Relaxed structures: BaSrCdAs2

Biaxial strain was applied to BaSrCdAs2 in the (001) plane. Positive strain is tensile. Indices refer to the conventional cell of the ordered crystal (Cmc21). The atoms and the rest of the lattice relaxed, so that the only stress is the imposed one.

BaSrCdAs2 (Cmc21), relaxed in HSEsol:
{"group": "Cmc2_1", "cell": {"a": 4.499, "b": 17.411, "c": 7.545}, "sites": [["As", "4a", 0, 0.1682, 0.0786], ["As", "4a", 0, 0.4411, 0.036], ["Ba", "4a", 0, 0.2027, 0.5013], ["Cd", "4a", 0, 0.4069, 0.671], ["Sr", "4a", 0, 0.0311, 0.8291]]}

BaSrCdAs2 (Cmc21), -1% biaxial strain in the (001) plane, relaxed in HSE06:
{"group": "Cmc2_1", "cell": {"a": 4.5, "b": 17.45, "c": 7.732}, "sites": [["As", "4a", 0, 0.1686, 0.4185], ["As", "4a", 0, 0.441, 0.4641], ["Ba", "4a", 0, 0.2028, 0.0044], ["Cd", "4a", 0, 0.4073, 0.8276], ["Sr", "4a", 0, 0.0327, 0.6694]]}

BaSrCdAs2 (Cmc21), -1% biaxial strain in the (001) plane, relaxed in PBEsol:
{"group": "Cmc2_1", "cell": {"a": 4.452, "b": 17.198, "c": 7.613}, "sites": [["As", "4a", 0, 0.1695, 0.4199], ["As", "4a", 0, 0.4403, 0.4629], ["Ba", "4a", 0, 0.2031, 0.0042], ["Cd", "4a", 0, 0.4071, 0.8274], ["Sr", "4a", 0, 0.0325, 0.6697]]}

BaSrCdAs2 (Cmc21), -1% biaxial strain in the (001) plane, relaxed in r2SCAN:
{"group": "Cmc2_1", "cell": {"a": 4.502, "b": 17.477, "c": 7.712}, "sites": [["As", "4a", 0, 0.1683, 0.4196], ["As", "4a", 0, 0.441, 0.4637], ["Ba", "4a", 0, 0.2028, 0.0031], ["Cd", "4a", 0, 0.4073, 0.8277], ["Sr", "4a", 0, 0.0322, 0.67]]}

BaSrCdAs2 (Cmc21), -2% biaxial strain in the (001) plane, relaxed in HSE06:
{"group": "Cmc2_1", "cell": {"a": 4.454, "b": 17.274, "c": 7.813}, "sites": [["As", "4a", 0, 0.1691, 0.4159], ["As", "4a", 0, 0.4409, 0.4644], ["Ba", "4a", 0, 0.203, 0.0083], ["Cd", "4a", 0, 0.4078, 0.8265], ["Sr", "4a", 0, 0.0342, 0.669]]}

BaSrCdAs2 (Cmc21), -2% biaxial strain in the (001) plane, relaxed in PBEsol:
{"group": "Cmc2_1", "cell": {"a": 4.407, "b": 17.024, "c": 7.697}, "sites": [["As", "4a", 0, 0.1699, 0.417], ["As", "4a", 0, 0.4402, 0.4635], ["Ba", "4a", 0, 0.2033, 0.0083], ["Cd", "4a", 0, 0.4077, 0.826], ["Sr", "4a", 0, 0.0341, 0.6693]]}

BaSrCdAs2 (Cmc21), -2% biaxial strain in the (001) plane, relaxed in r2SCAN:
{"group": "Cmc2_1", "cell": {"a": 4.457, "b": 17.3, "c": 7.794}, "sites": [["As", "4a", 0, 0.1687, 0.4169], ["As", "4a", 0, 0.4409, 0.464], ["Ba", "4a", 0, 0.2031, 0.0072], ["Cd", "4a", 0, 0.4079, 0.8265], ["Sr", "4a", 0, 0.0337, 0.6695]]}

BaSrCdAs2 (Cmc21), -3% biaxial strain in the (001) plane, relaxed in HSE06:
{"group": "Cmc2_1", "cell": {"a": 4.409, "b": 17.098, "c": 7.895}, "sites": [["As", "4a", 0, 0.1696, 0.4132], ["As", "4a", 0, 0.4408, 0.4648], ["Ba", "4a", 0, 0.2033, 0.0121], ["Cd", "4a", 0, 0.4083, 0.8254], ["Sr", "4a", 0, 0.0357, 0.6686]]}

BaSrCdAs2 (Cmc21), -3% biaxial strain in the (001) plane, relaxed in PBEsol:
{"group": "Cmc2_1", "cell": {"a": 4.362, "b": 16.851, "c": 7.783}, "sites": [["As", "4a", 0, 0.1704, 0.4141], ["As", "4a", 0, 0.4402, 0.4641], ["Ba", "4a", 0, 0.2036, 0.0124], ["Cd", "4a", 0, 0.4083, 0.8245], ["Sr", "4a", 0, 0.0358, 0.669]]}

BaSrCdAs2 (Cmc21), -3% biaxial strain in the (001) plane, relaxed in r2SCAN:
{"group": "Cmc2_1", "cell": {"a": 4.411, "b": 17.124, "c": 7.878}, "sites": [["As", "4a", 0, 0.1692, 0.4141], ["As", "4a", 0, 0.4408, 0.4643], ["Ba", "4a", 0, 0.2033, 0.0112], ["Cd", "4a", 0, 0.4084, 0.8254], ["Sr", "4a", 0, 0.0352, 0.6691]]}

BaSrCdAs2 (Cmc21), -3% biaxial strain in the (001) plane, relaxed in HSEsol:
{"group": "Cmc2_1", "cell": {"a": 4.364, "b": 16.888, "c": 7.792}, "sites": [["As", "4a", 0, 0.1695, 0.413], ["As", "4a", 0, 0.4408, 0.4654], ["Ba", "4a", 0, 0.2035, 0.0113], ["Cd", "4a", 0, 0.4085, 0.8247], ["Sr", "4a", 0, 0.0359, 0.6697]]}

BaSrCdAs2 (Cmc21), -3% biaxial strain in the (001) plane, other dimensions held, relaxed in HSE06:
{"group": "Cmc2_1", "cell": {"a": 4.409, "b": 17.098, "c": 7.653}, "sites": [["As", "4a", 0, 0.17, 0.4187], ["As", "4a", 0, 0.4406, 0.4635], ["Ba", "4a", 0, 0.2028, 0.0051], ["Cd", "4a", 0, 0.4072, 0.8267], ["Sr", "4a", 0, 0.034, 0.6702]]}

BaSrCdAs2 (Cmc21), -3% biaxial strain in the (001) plane, other dimensions held, relaxed in PBEsol:
{"group": "Cmc2_1", "cell": {"a": 4.362, "b": 16.851, "c": 7.532}, "sites": [["As", "4a", 0, 0.1709, 0.4201], ["As", "4a", 0, 0.44, 0.4623], ["Ba", "4a", 0, 0.2029, 0.0048], ["Cd", "4a", 0, 0.4069, 0.8266], ["Sr", "4a", 0, 0.0339, 0.6703]]}

BaSrCdAs2 (Cmc21), -3% biaxial strain in the (001) plane, other dimensions held, relaxed in r2SCAN:
{"group": "Cmc2_1", "cell": {"a": 4.411, "b": 17.124, "c": 7.632}, "sites": [["As", "4a", 0, 0.1696, 0.4198], ["As", "4a", 0, 0.4406, 0.4631], ["Ba", "4a", 0, 0.2027, 0.0037], ["Cd", "4a", 0, 0.4072, 0.8269], ["Sr", "4a", 0, 0.0335, 0.6706]]}
